Relaxed structures: amorphous Si0.7Ca0.3O1.7 on GaN

The learned potential PET-MAD made the insulator by melting and quenching. DFT then relaxed each cell, the stacks only partly.

A periodic stack with two interfaces, and hydrogen caps where the channel is cut (Ca13Ga120H18N120O84Si31), relaxed in r2SCAN:
386
Lattice="9.5674 5.5237 0 -9.5674 5.5237 0 0 0 47.5018" pbc="T T T"
Ga 1.583 2.809 0.039
Ga 3.197 5.465 0.011
Ga 4.776 8.247 0.025
Ga 1.632 8.312 0.04
Ga -1.599 2.79 0.082
Ga -3.128 5.537 0.119
N 3.221 1.869 0.51
N -4.779 4.615 0.583
N -7.937 4.661 0.594
N 0.012 7.384 0.59
N 6.379 7.36 0.644
N 0.028 1.874 0.693
N -1.535 4.616 0.701
N 1.573 4.615 0.688
N 4.807 4.594 0.655
N 8.027 4.663 0.654
N 3.179 7.314 0.672
N -3.151 7.426 0.655
Ga 0.003 1.842 2.608
Ga 3.194 1.843 2.553
Ga -7.97 4.619 2.559
Ga -4.792 4.604 2.566
Ga -1.574 4.603 2.617
Ga 1.586 4.608 2.603
Ga 4.785 4.602 2.596
Ga 7.983 4.615 2.584
Ga -3.182 7.383 2.602
Ga -0.001 7.362 2.566
Ga 3.185 7.352 2.601
Ga 6.377 7.361 2.593
N 0 0 3.237
N -4.784 2.762 3.237
N -1.595 2.762 3.237
N 1.595 2.762 3.237
N 4.784 2.762 3.237
N -6.378 5.524 3.237
N -3.189 5.524 3.237
N 0 5.524 3.237
N 3.189 5.524 3.237
N 6.378 5.524 3.237
N -1.595 8.286 3.237
N 1.595 8.286 3.237
Ga 0 0 5.194
Ga -4.784 2.762 5.194
Ga -1.595 2.762 5.194
Ga 1.595 2.762 5.194
Ga 4.784 2.762 5.194
Ga -6.378 5.524 5.194
Ga -3.189 5.524 5.194
Ga 0 5.524 5.194
Ga 3.189 5.524 5.194
Ga 6.378 5.524 5.194
Ga -1.595 8.286 5.194
Ga 1.595 8.286 5.194
N -3.189 1.841 5.834
N 0 1.841 5.834
N 3.189 1.841 5.834
N -7.973 4.603 5.834
N -4.784 4.603 5.834
N -1.595 4.603 5.834
N 1.595 4.603 5.834
N 4.784 4.603 5.834
N 7.973 4.603 5.834
N -3.189 7.365 5.834
N 0 7.365 5.834
N 3.189 7.365 5.834
Ga -3.189 1.841 7.791
Ga 0 1.841 7.791
Ga 3.189 1.841 7.791
Ga -7.973 4.603 7.791
Ga -4.784 4.603 7.791
Ga -1.595 4.603 7.791
Ga 1.595 4.603 7.791
Ga 4.784 4.603 7.791
Ga 7.973 4.603 7.791
Ga -3.189 7.365 7.791
Ga 0 7.365 7.791
Ga 3.189 7.365 7.791
N 0 0 8.432
N -4.784 2.762 8.432
N -1.595 2.762 8.432
N 1.595 2.762 8.432
N 4.784 2.762 8.432
N -6.378 5.524 8.432
N -3.189 5.524 8.432
N 0 5.524 8.432
N 3.189 5.524 8.432
N 6.378 5.524 8.432
N -1.595 8.286 8.432
N 1.595 8.286 8.432
Ga 0 0 10.389
Ga -4.784 2.762 10.389
Ga -1.595 2.762 10.389
Ga 1.595 2.762 10.389
Ga 4.784 2.762 10.389
Ga -6.378 5.524 10.389
Ga -3.189 5.524 10.389
Ga 0 5.524 10.389
Ga 3.189 5.524 10.389
Ga 6.378 5.524 10.389
Ga -1.595 8.286 10.389
Ga 1.595 8.286 10.389
N -3.189 1.841 11.029
N 0 1.841 11.029
N 3.189 1.841 11.029
N -7.973 4.603 11.029
N -4.784 4.603 11.029
N -1.595 4.603 11.029
N 1.595 4.603 11.029
N 4.784 4.603 11.029
N 7.973 4.603 11.029
N -3.189 7.365 11.029
N 0 7.365 11.029
N 3.189 7.365 11.029
H -3.189 1.841 12.049
H 0 1.841 12.049
H 3.189 1.841 12.049
H -7.973 4.603 12.049
H -1.595 4.603 12.049
H 4.784 4.603 12.049
H -3.189 7.365 12.049
H 0 7.365 12.049
H 3.189 7.365 12.049
H -3.189 1.841 16.009
H 0 1.841 16.009
H 3.189 1.841 16.009
H -7.973 4.603 16.009
H -1.595 4.603 16.009
H 4.784 4.603 16.009
H -3.189 7.365 16.009
H 0 7.365 16.009
H 3.189 7.365 16.009
N -3.189 1.841 17.029
N 0 1.841 17.029
N 3.189 1.841 17.029
N -7.973 4.603 17.029
N -4.784 4.603 17.029
N -1.595 4.603 17.029
N 1.595 4.603 17.029
N 4.784 4.603 17.029
N 7.973 4.603 17.029
N -3.189 7.365 17.029
N 0 7.365 17.029
N 3.189 7.365 17.029
Ga 0 0 17.669
Ga -4.784 2.762 17.669
Ga -1.595 2.762 17.669
Ga 1.595 2.762 17.669
Ga 4.784 2.762 17.669
Ga -6.378 5.524 17.669
Ga -3.189 5.524 17.669
Ga 0 5.524 17.669
Ga 3.189 5.524 17.669
Ga 6.378 5.524 17.669
Ga -1.595 8.286 17.669
Ga 1.595 8.286 17.669
N 0 0 19.626
N -4.784 2.762 19.626
N -1.595 2.762 19.626
N 1.595 2.762 19.626
N 4.784 2.762 19.626
N -6.378 5.524 19.626
N -3.189 5.524 19.626
N 0 5.524 19.626
N 3.189 5.524 19.626
N 6.378 5.524 19.626
N -1.595 8.286 19.626
N 1.595 8.286 19.626
Ga -3.189 1.841 20.266
Ga 0 1.841 20.266
Ga 3.189 1.841 20.266
Ga -7.973 4.603 20.266
Ga -4.784 4.603 20.266
Ga -1.595 4.603 20.266
Ga 1.595 4.603 20.266
Ga 4.784 4.603 20.266
Ga 7.973 4.603 20.266
Ga -3.189 7.365 20.266
Ga 0 7.365 20.266
Ga 3.189 7.365 20.266
N -3.189 1.841 22.223
N 0 1.841 22.223
N 3.189 1.841 22.223
N -7.973 4.603 22.223
N -4.784 4.603 22.223
N -1.595 4.603 22.223
N 1.595 4.603 22.223
N 4.784 4.603 22.223
N 7.973 4.603 22.223
N -3.189 7.365 22.223
N 0 7.365 22.223
N 3.189 7.365 22.223
Ga 0 0 22.863
Ga -4.784 2.762 22.863
Ga -1.595 2.762 22.863
Ga 1.595 2.762 22.863
Ga 4.784 2.762 22.863
Ga -6.378 5.524 22.863
Ga -3.189 5.524 22.863
Ga 0 5.524 22.863
Ga 3.189 5.524 22.863
Ga 6.378 5.524 22.863
Ga -1.595 8.286 22.863
Ga 1.595 8.286 22.863
N 0 0 24.82
N -4.784 2.762 24.82
N -1.595 2.762 24.82
N 1.595 2.762 24.82
N 4.784 2.762 24.82
N -6.378 5.524 24.82
N -3.189 5.524 24.82
N 0 5.524 24.82
N 3.189 5.524 24.82
N 6.378 5.524 24.82
N -1.595 8.286 24.82
N 1.595 8.286 24.82
Ga 1.596 4.603 25.444
Ga 4.782 4.587 25.45
Ga -1.591 10.121 25.42
Ga -0.009 1.84 25.467
Ga 3.176 1.838 25.458
Ga -3.192 1.858 25.48
Ga -4.779 4.611 25.488
Ga -1.599 4.603 25.469
Ga -3.189 7.365 25.467
Ga -0.001 7.367 25.476
Ga 3.189 7.364 25.498
Ga 1.587 10.114 25.473
N -1.603 10.11 27.326
N -0.042 1.819 27.423
N 3.108 1.81 27.41
N 4.786 4.525 27.39
N -1.608 4.597 27.409
N 1.599 4.598 27.369
N -3.2 7.356 27.414
N -0.023 7.356 27.434
N 1.558 10.065 27.433
N -3.223 1.877 27.459
N -4.784 4.636 27.465
N 3.191 7.339 27.488
Ga 6.356 5.512 27.928
Ga 1.55 2.779 28.018
Ga -6.428 5.496 28.047
Ga 0.005 5.519 28.023
Ga 3.202 5.458 28.035
Ga -1.618 8.284 28.032
Ga -0.039 11.013 27.994
Ga -4.808 2.791 28.128
Ga -1.614 2.768 28.112
Ga -3.147 5.54 28.09
Ga -4.833 8.2 28.061
Ga 1.563 8.224 28.148
O 6.648 5.497 29.709
O -5.07 7.387 29.738
O 3.456 4.914 29.759
O 0.153 5.276 29.814
O 1.247 2.81 29.875
O -1.385 3.076 29.945
O -6.773 5.097 29.876
O -1.697 8.602 29.858
O -0.271 10.872 29.893
O -4.902 3.11 29.975
O -2.966 5.751 29.985
O 1.511 7.898 29.961
Si 7.866 4.636 30.278
Si 0.043 3.799 30.441
Si -4.173 6.521 30.73
Si -5.832 4.135 30.797
Ca 1.316 0.935 31.101
Si 3.604 5.147 31.303
Si 1.776 7.639 31.507
O -4.882 5.257 31.578
O 5.038 5.741 31.766
O 2.442 6.153 31.844
Ca -2.433 4.043 31.89
O 7.61 4.674 31.917
O 2.841 8.879 31.947
O -0.081 3.876 32.034
O -3.804 7.581 31.953
O 3.544 3.721 32.179
O 0.604 7.709 32.629
Si 6.287 5.285 32.659
Si 4.749 2.922 32.901
O 1.877 1.482 33.084
Ca -1.604 7.97 33.084
O -2.008 5.695 33.446
O 6.695 6.57 33.478
O 5.79 3.994 33.578
Ca 0.831 5.304 33.67
O -5.292 7.428 34.089
O -2.521 3.349 34.293
Si -6.842 6.892 34.37
Ca 1.47 8.832 34.506
O -0.367 10.28 34.581
Si -3.031 1.914 34.838
O 2.516 6.688 34.779
Si -1.98 4.856 34.856
O -7.036 5.383 35.129
O -1.66 7.863 35.312
O -0.482 4.788 35.433
O 5.013 7.514 35.364
O 2.39 2.097 35.831
Si 8.645 5.474 35.88
Si 3.673 6.698 35.883
O 7.523 6.688 35.887
Ca -3.771 7.243 36.039
O -2.981 5.219 36.065
O 4.257 5.28 36.427
Si -7.664 6.196 36.483
O 0.309 0.735 36.669
O 0.543 8.157 36.831
Si -1.134 8.312 36.763
O -1.461 9.908 36.979
O 3.056 7.477 37.198
O 4.905 2.975 37.565
Si 4.362 4.447 37.828
Ca -1.354 5.151 37.779
O -7.021 5.505 37.767
O -1.879 7.42 37.873
Si 1.633 7.615 37.955
O 0.295 3.753 38.54
O 2.91 4.399 38.508
O 1.067 6.249 38.626
Ca -0.771 1.753 38.944
O 5.442 5.081 38.922
Si 1.456 4.677 39.121
Si -7.742 4.885 39.121
O 1.863 8.767 39.079
O -9.145 5.487 39.468
Ca -3.403 8.231 39.459
O -3.248 1.962 39.747
O -2.429 4.464 39.808
O -6.773 5.353 40.325
Si 5.721 6.005 40.295
Si -3.271 3.378 40.621
O 1.621 4.6 40.735
O -4.322 6.561 40.751
O -0.306 2.115 41.02
O 6.992 5.279 41.029
O -4.779 3.944 41.082
O 4.401 6.257 41.087
O -2.014 8.293 41.116
Si -5.398 5.501 41.187
Ca -2.07 6.17 41.643
Ca -8.658 5.983 41.859
Ca 2.984 7.618 41.891
Si -1.856 9.621 42
O -2.593 3 42.081
Si 0.972 5.106 42.142
O 0.774 6.68 42.094
Si -0.975 2.883 42.229
O -0.541 4.457 42.273
O -0.332 9.849 42.464
O -6.23 5.887 42.609
O 6.809 4.088 43.377
O 1.73 4.422 43.421
O -0.34 2.074 43.516
O -1.882 6.908 43.693
O -6.08 3.73 43.782
O -4.109 5.624 43.874
O 2.68 6.884 43.951
Si -5.679 5.282 44.065
Ca 0.188 7.737 44.13
Si -3.051 6.559 44.698
Si 3.189 8.043 44.893
Si 1.684 4.599 45.034
Si -2.784 9.334 44.957
Si -0.203 2.04 45.143
O -3.811 7.997 45.269
O -6.211 5.78 45.487
O 1.15 3.016 45.585
O 0.525 5.604 45.602
O 0.145 0.562 45.666
O 6.263 5.093 45.744
O 1.849 8.5 45.735
O -1.392 8.762 45.655
O -1.494 2.726 45.771
O 3.078 4.724 45.82
O 4.526 7.95 45.766
O -2.542 5.722 45.942
Ga -6.354 5.54 47.332
Ga 0.012 5.54 47.428
Ga 0.029 0.064 47.451
Ga 6.401 5.528 47.496
Ga -4.715 8.312 47.493
Ga -1.542 8.36 47.483

A periodic stack with two interfaces, and hydrogen caps where the channel is cut (Ca13Ga120H18N120O84Si31), relaxed in r2SCAN:
386
Lattice="9.5674 5.5237 0 -9.5674 5.5237 0 0 0 48.7635" pbc="T T T"
Ga -1.688 2.831 0.029
Ga -3.154 5.534 -0.003
Ga 3.182 5.532 0.01
Ga -1.565 8.306 0.005
Ga 1.739 8.366 0.03
Ga 6.328 5.499 0.227
Ga -4.798 8.22 0.231
N -6.403 7.256 0.508
N 0.07 7.395 0.538
N -0.039 1.904 0.56
N 1.607 4.59 0.594
N 6.261 7.349 0.597
N 4.752 4.542 0.666
N -4.734 4.623 0.662
N 7.96 4.647 0.656
N -3.167 7.389 0.659
N 1.523 10.165 0.71
N -1.602 4.645 0.766
N 3.181 7.309 0.75
Ga -0.003 1.857 2.542
Ga 0.021 7.362 2.545
Ga -3.208 1.858 2.591
Ga -4.773 4.608 2.597
Ga -1.594 4.612 2.636
Ga 1.589 4.601 2.553
Ga -6.404 7.337 2.562
Ga -3.175 7.357 2.618
Ga 3.189 7.361 2.64
Ga -1.582 10.131 2.615
Ga 1.585 10.131 2.623
Ga 4.768 4.603 2.65
N 0 0 3.237
N -4.784 2.762 3.237
N -1.595 2.762 3.237
N 1.595 2.762 3.237
N 4.784 2.762 3.237
N -6.378 5.524 3.237
N -3.189 5.524 3.237
N 0 5.524 3.237
N 3.189 5.524 3.237
N 6.378 5.524 3.237
N -1.595 8.286 3.237
N 1.595 8.286 3.237
Ga 0 0 5.194
Ga -4.784 2.762 5.194
Ga -1.595 2.762 5.194
Ga 1.595 2.762 5.194
Ga 4.784 2.762 5.194
Ga -6.378 5.524 5.194
Ga -3.189 5.524 5.194
Ga 0 5.524 5.194
Ga 3.189 5.524 5.194
Ga 6.378 5.524 5.194
Ga -1.595 8.286 5.194
Ga 1.595 8.286 5.194
N -3.189 1.841 5.835
N 0 1.841 5.835
N 3.189 1.841 5.835
N -7.973 4.603 5.835
N -4.784 4.603 5.835
N -1.595 4.603 5.835
N 1.595 4.603 5.835
N 4.784 4.603 5.835
N 7.973 4.603 5.835
N -3.189 7.365 5.835
N 0 7.365 5.835
N 3.189 7.365 5.835
Ga -3.189 1.841 7.792
Ga 0 1.841 7.792
Ga 3.189 1.841 7.792
Ga -7.973 4.603 7.792
Ga -4.784 4.603 7.792
Ga -1.595 4.603 7.792
Ga 1.595 4.603 7.792
Ga 4.784 4.603 7.792
Ga 7.973 4.603 7.792
Ga -3.189 7.365 7.792
Ga 0 7.365 7.792
Ga 3.189 7.365 7.792
N 0 0 8.432
N -4.784 2.762 8.432
N -1.595 2.762 8.432
N 1.595 2.762 8.432
N 4.784 2.762 8.432
N -6.378 5.524 8.432
N -3.189 5.524 8.432
N 0 5.524 8.432
N 3.189 5.524 8.432
N 6.378 5.524 8.432
N -1.595 8.286 8.432
N 1.595 8.286 8.432
Ga 0 0 10.389
Ga -4.784 2.762 10.389
Ga -1.595 2.762 10.389
Ga 1.595 2.762 10.389
Ga 4.784 2.762 10.389
Ga -6.378 5.524 10.389
Ga -3.189 5.524 10.389
Ga 0 5.524 10.389
Ga 3.189 5.524 10.389
Ga 6.378 5.524 10.389
Ga -1.595 8.286 10.389
Ga 1.595 8.286 10.389
N -3.189 1.841 11.029
N 0 1.841 11.029
N 3.189 1.841 11.029
N -7.973 4.603 11.029
N -4.784 4.603 11.029
N -1.595 4.603 11.029
N 1.595 4.603 11.029
N 4.784 4.603 11.029
N 7.973 4.603 11.029
N -3.189 7.365 11.029
N 0 7.365 11.029
N 3.189 7.365 11.029
H -3.189 1.841 12.049
H 0 1.841 12.049
H 3.189 1.841 12.049
H -7.973 4.603 12.049
H -1.595 4.603 12.049
H 4.784 4.603 12.049
H -3.189 7.365 12.049
H 0 7.365 12.049
H 3.189 7.365 12.049
H -3.189 1.841 16.009
H 0 1.841 16.009
H 3.189 1.841 16.009
H -7.973 4.603 16.009
H -1.595 4.603 16.009
H 4.784 4.603 16.009
H -3.189 7.365 16.009
H 0 7.365 16.009
H 3.189 7.365 16.009
N -3.189 1.841 17.029
N 0 1.841 17.029
N 3.189 1.841 17.029
N -7.973 4.603 17.029
N -4.784 4.603 17.029
N -1.595 4.603 17.029
N 1.595 4.603 17.029
N 4.784 4.603 17.029
N 7.973 4.603 17.029
N -3.189 7.365 17.029
N 0 7.365 17.029
N 3.189 7.365 17.029
Ga 0 0 17.669
Ga -4.784 2.762 17.669
Ga -1.595 2.762 17.669
Ga 1.595 2.762 17.669
Ga 4.784 2.762 17.669
Ga -6.378 5.524 17.669
Ga -3.189 5.524 17.669
Ga 0 5.524 17.669
Ga 3.189 5.524 17.669
Ga 6.378 5.524 17.669
Ga -1.595 8.286 17.669
Ga 1.595 8.286 17.669
N 0 0 19.626
N -4.784 2.762 19.626
N -1.595 2.762 19.626
N 1.595 2.762 19.626
N 4.784 2.762 19.626
N -6.378 5.524 19.626
N -3.189 5.524 19.626
N 0 5.524 19.626
N 3.189 5.524 19.626
N 6.378 5.524 19.626
N -1.595 8.286 19.626
N 1.595 8.286 19.626
Ga -3.189 1.841 20.266
Ga 0 1.841 20.266
Ga 3.189 1.841 20.266
Ga -7.973 4.603 20.266
Ga -4.784 4.603 20.266
Ga -1.595 4.603 20.266
Ga 1.595 4.603 20.266
Ga 4.784 4.603 20.266
Ga 7.973 4.603 20.266
Ga -3.189 7.365 20.266
Ga 0 7.365 20.266
Ga 3.189 7.365 20.266
N -3.189 1.841 22.223
N 0 1.841 22.223
N 3.189 1.841 22.223
N -7.973 4.603 22.223
N -4.784 4.603 22.223
N -1.595 4.603 22.223
N 1.595 4.603 22.223
N 4.784 4.603 22.223
N 7.973 4.603 22.223
N -3.189 7.365 22.223
N 0 7.365 22.223
N 3.189 7.365 22.223
Ga 0 0 22.863
Ga -4.784 2.762 22.863
Ga -1.595 2.762 22.863
Ga 1.595 2.762 22.863
Ga 4.784 2.762 22.863
Ga -6.378 5.524 22.863
Ga -3.189 5.524 22.863
Ga 0 5.524 22.863
Ga 3.189 5.524 22.863
Ga 6.378 5.524 22.863
Ga -1.595 8.286 22.863
Ga 1.595 8.286 22.863
N 0 0 24.82
N -4.784 2.762 24.82
N -1.595 2.762 24.82
N 1.595 2.762 24.82
N 4.784 2.762 24.82
N -6.378 5.524 24.82
N -3.189 5.524 24.82
N 0 5.524 24.82
N 3.189 5.524 24.82
N 6.378 5.524 24.82
N -1.595 8.286 24.82
N 1.595 8.286 24.82
Ga -3.187 1.849 25.447
Ga -0.006 1.845 25.447
Ga 3.201 1.849 25.45
Ga 1.592 4.614 25.445
Ga 7.971 4.602 25.431
Ga -4.785 4.592 25.478
Ga -1.586 4.608 25.507
Ga 4.782 4.595 25.488
Ga -3.191 7.367 25.482
Ga 0.006 7.364 25.522
Ga 3.192 7.363 25.505
Ga 1.599 10.123 25.469
N 1.598 4.623 27.341
N 0.004 1.846 27.379
N -3.163 1.851 27.358
N 3.232 1.873 27.369
N -7.962 4.613 27.422
N -4.796 4.565 27.42
N 7.978 4.612 27.352
N -3.171 7.363 27.421
N -1.567 4.622 27.483
N 4.819 4.591 27.462
N 3.203 7.35 27.462
N 0.021 7.382 27.521
Ga 1.616 2.775 27.916
Ga 0.001 0.011 27.958
Ga -6.373 5.551 28
Ga 6.4 5.554 27.951
Ga -1.604 8.308 28.045
Ga -1.572 2.763 28.079
Ga -3.195 5.505 28.057
Ga 3.193 5.499 28.085
Ga 4.813 8.249 28.108
Ga -4.757 8.282 28.148
Ga 0.057 5.516 28.161
Ga 1.643 8.306 28.153
O 1.488 2.872 29.738
O 3.072 5.043 29.833
O 9.34 5.479 29.817
O -3.561 5.556 29.847
O -6.323 5.944 29.813
O -1.751 2.573 29.882
O 6.714 5.702 29.897
O 5.116 7.86 29.877
O 1.89 8.512 29.93
O -1.791 8.773 29.851
O 0.427 5.334 29.965
O -4.624 7.942 29.987
Si 1.704 4.375 30.4
Si 8.011 4.755 30.4
Si -4.855 6.365 30.388
Si -3.046 1.844 30.53
Ca 1.241 1.165 31.186
Si 2.143 8.845 31.469
O -6.155 4.332 31.755
Ca -2.873 7.863 31.913
O 1.727 4.123 31.977
O 7.974 4.656 32.019
O -4.684 6.289 32.032
O 0.93 9.818 32.03
O 6.479 7.285 32.097
O 2.41 7.602 32.444
O -0.736 7.805 32.655
Ca 0.778 6.06 32.802
Si -5.94 5.547 32.913
Ca 4.649 8.162 32.932
Si -0.386 9.347 32.902
O -7.009 6.749 32.968
O 5.572 3.407 33.597
Ca 3.111 3.48 33.66
O -5.674 4.678 34.21
O -0.334 9.926 34.371
O -2.972 6.662 34.47
O 1.992 5.199 34.585
O -0.558 5.499 34.744
O -2.823 4.035 34.886
Si -3.58 8.133 34.935
Ca 7.431 5.411 35.088
O 4.83 7.674 35.11
Si -2.11 5.473 35.202
Ca 2.698 8.753 35.617
Si 0.909 5.643 35.711
O -5.069 7.925 35.691
Si -3.619 2.992 35.865
O -2.595 8.894 35.924
O 1.016 7.239 36.041
O -2.475 1.97 36.447
O -2.166 5.657 36.786
O 0.804 4.618 36.924
O -4.366 3.8 37.094
Ca -0.5 8.735 37.063
O 8.541 5.538 37.155
Si -5.24 7.785 37.293
O 1.86 9.961 37.396
O -6.651 6.964 37.548
Si -1.857 1.201 37.8
O 4.111 3.752 37.953
O -4.041 7.001 37.976
Ca 0.97 2.905 38.063
Si -2.549 6.334 38.201
Si -7.019 5.513 38.311
O 6.377 6.149 38.581
Si -4.366 4.141 38.674
O -1.437 7.303 38.691
O -1.121 2.267 38.766
O -5.676 4.987 39.053
O -3 4.955 39.134
O -4.453 2.766 39.517
Si 3.964 4.184 39.504
O -7.93 6.152 39.537
O 2.361 3.959 39.799
Si 5.579 6.757 39.831
O 4.283 5.725 40.005
O 4.94 3.201 40.348
O -2.008 9.34 40.588
Ca -1.754 3.245 40.731
Si 1.147 0.902 41.039
O 0.672 2.511 41.034
O 6.419 6.949 41.178
O 0.403 8.016 41.226
Si 1.611 3.891 41.291
O -0.069 10.863 41.293
O 0.645 5.242 41.439
Si -3.403 8.91 41.388
Si -0.589 9.3 41.376
O -7.377 6.203 42.238
O -2.989 7.509 42.164
Si 0.668 6.709 42.262
O 2.696 3.778 42.391
O 5.83 4.486 42.499
Ca 3.885 5.524 42.725
O -1.265 2.652 42.941
Ca 7.449 5.997 42.904
O -1.082 9.189 42.951
O 2.022 6.93 43.102
O -0.685 6.661 43.23
Si -1.865 7.769 43.306
Si -7.308 5.868 43.846
O -6.418 4.619 44.191
O -8.886 5.57 44.303
Si -0.736 3.142 44.353
O 0.82 3.625 44.494
O 2.682 1.692 44.662
O 4.742 6.392 44.742
O -2.591 8.058 44.725
O -1.713 4.337 44.905
Ca 3.142 8.154 44.855
O 3.367 4.217 45.084
Si 2.169 3.108 45.24
O 7.882 5.018 45.236
O -0.821 1.877 45.423
Si -0.31 0.355 45.532
Si 4.4 5.241 45.797
Si -2.445 9.222 45.828
O 5.684 4.324 46.406
Si -1.86 4.672 46.471
O 1.961 2.931 46.846
O -0.384 5.138 47.011
O -9.256 5.509 46.965
O -2.988 5.75 46.958
O -1.594 8.616 47.022
O 3.707 5.971 47.084
O -2.377 3.272 47.19
O 3.148 9.119 47.563
Ga 1.58 2.777 48.584
Ga -0.016 0.045 48.74
Ga -6.399 5.293 48.717
Ga -0.028 5.494 48.741
Ga 4.624 8.342 48.717
